Relaxed structures from a DFT study of CH adsorbed on Ir(211)

They can include metastable forms and reference structures, such as a clean host or a free molecule. Learned potentials proposed many of the starting structures, and made any amorphous part.

A slab (CHIr72), relaxed in rev-vdW-DF2 with the first 36 atoms held:
74
Lattice="10.5678 0 0 -2.1136 10.3543 0 0 0 25" pbc="T T F"
Ir 9.511 0.863 6
Ir 7.397 2.589 6
Ir 5.284 4.314 6
Ir 3.17 6.04 6
Ir 1.057 7.766 6
Ir -1.057 9.492 6
Ir 3.523 0 6.788
Ir 1.409 1.726 6.788
Ir -0.705 3.451 6.788
Ir 7.75 5.177 6.788
Ir 5.636 6.903 6.788
Ir 3.523 8.629 6.788
Ir 5.988 0.863 7.575
Ir 3.875 2.589 7.575
Ir 1.761 4.314 7.575
Ir -0.352 6.04 7.575
Ir 8.102 7.766 7.575
Ir 5.988 9.492 7.575
Ir 0 0 8.363
Ir 8.454 1.726 8.363
Ir 6.341 3.451 8.363
Ir 4.227 5.177 8.363
Ir 2.114 6.903 8.363
Ir 0 8.629 8.363
Ir 2.466 0.863 9.151
Ir 0.352 2.589 9.151
Ir 8.806 4.314 9.151
Ir 6.693 6.04 9.151
Ir 4.579 7.766 9.151
Ir 2.466 9.492 9.151
Ir 7.045 0 9.938
Ir 4.932 1.726 9.938
Ir 2.818 3.451 9.938
Ir 0.705 5.177 9.938
Ir -1.409 6.903 9.938
Ir 7.045 8.629 9.938
Ir 9.497 0.844 10.718
Ir 7.386 2.571 10.714
Ir 5.271 4.298 10.712
Ir 3.155 6.025 10.714
Ir 1.041 7.748 10.718
Ir -1.076 9.468 10.717
Ir 1.384 1.696 11.461
Ir 9.848 3.426 11.451
Ir 7.721 5.139 11.465
Ir 5.605 6.867 11.465
Ir 3.501 8.609 11.451
Ir 1.385 10.325 11.461
Ir 3.864 2.576 12.211
Ir 5.988 0.869 12.255
Ir 1.767 4.315 12.255
Ir -0.342 6.043 12.255
Ir 8.107 7.772 12.254
Ir 5.99 9.502 12.255
Ir 0.001 0.008 13.148
Ir 8.434 1.734 13.135
Ir 2.126 6.884 13.135
Ir 0.008 8.631 13.148
Ir 6.343 3.479 13.218
Ir 4.254 5.185 13.219
Ir 2.451 0.844 13.78
Ir 0.317 2.564 13.774
Ir 8.821 4.301 13.786
Ir 6.732 6.087 13.788
Ir 4.564 7.777 13.786
Ir 2.449 9.453 13.774
Ir 4.881 1.675 14.507
Ir 2.778 3.391 14.507
Ir 0.655 5.09 14.497
Ir 9.133 6.844 14.501
Ir 6.993 8.591 14.502
Ir 4.856 10.288 14.497
C 4.853 3.787 14.766
H 5.207 4.218 15.715

A slab (CHIr72), relaxed in rev-vdW-DF2 with the first 36 atoms held:
74
Lattice="10.5678 0 0 -2.1136 10.3543 0 0 0 25" pbc="T T F"
Ir 9.511 0.863 6
Ir 7.397 2.589 6
Ir 5.284 4.314 6
Ir 3.17 6.04 6
Ir 1.057 7.766 6
Ir -1.057 9.492 6
Ir 3.523 0 6.788
Ir 1.409 1.726 6.788
Ir -0.705 3.451 6.788
Ir 7.75 5.177 6.788
Ir 5.636 6.903 6.788
Ir 3.523 8.629 6.788
Ir 5.988 0.863 7.575
Ir 3.875 2.589 7.575
Ir 1.761 4.314 7.575
Ir -0.352 6.04 7.575
Ir 8.102 7.766 7.575
Ir 5.988 9.492 7.575
Ir 0 0 8.363
Ir 8.454 1.726 8.363
Ir 6.341 3.451 8.363
Ir 4.227 5.177 8.363
Ir 2.114 6.903 8.363
Ir 0 8.629 8.363
Ir 2.466 0.863 9.151
Ir 0.352 2.589 9.151
Ir 8.806 4.314 9.151
Ir 6.693 6.04 9.151
Ir 4.579 7.766 9.151
Ir 2.466 9.492 9.151
Ir 7.045 0 9.938
Ir 4.932 1.726 9.938
Ir 2.818 3.451 9.938
Ir 0.705 5.177 9.938
Ir -1.409 6.903 9.938
Ir 7.045 8.629 9.938
Ir 9.495 0.843 10.72
Ir 7.381 2.569 10.717
Ir 5.272 4.297 10.716
Ir 3.155 6.021 10.725
Ir 1.042 7.751 10.716
Ir -1.073 9.472 10.717
Ir 1.391 1.702 11.459
Ir 9.844 3.429 11.459
Ir 7.733 5.151 11.458
Ir 5.617 6.873 11.462
Ir 3.498 8.604 11.462
Ir 1.386 10.333 11.457
Ir 3.881 2.598 12.246
Ir -0.344 6.048 12.246
Ir 5.988 0.874 12.261
Ir 1.764 4.318 12.259
Ir 8.113 7.768 12.26
Ir 5.992 9.496 12.258
Ir 6.34 3.453 13.138
Ir 4.231 5.172 13.131
Ir 2.108 6.906 13.131
Ir 0.002 8.628 13.138
Ir 8.452 1.73 13.152
Ir -2.109 10.353 13.152
Ir 2.456 0.856 13.777
Ir 0.317 2.545 13.76
Ir 8.802 4.303 13.777
Ir 6.688 6.031 13.782
Ir 4.576 7.762 13.783
Ir 2.458 9.485 13.782
Ir 4.859 1.668 14.498
Ir 9.117 6.82 14.498
Ir 6.993 8.555 14.5
Ir 4.87 10.289 14.5
Ir 2.774 3.399 14.608
Ir 0.661 5.123 14.608
C 1.818 4.384 15.941
H 1.876 4.456 17.037
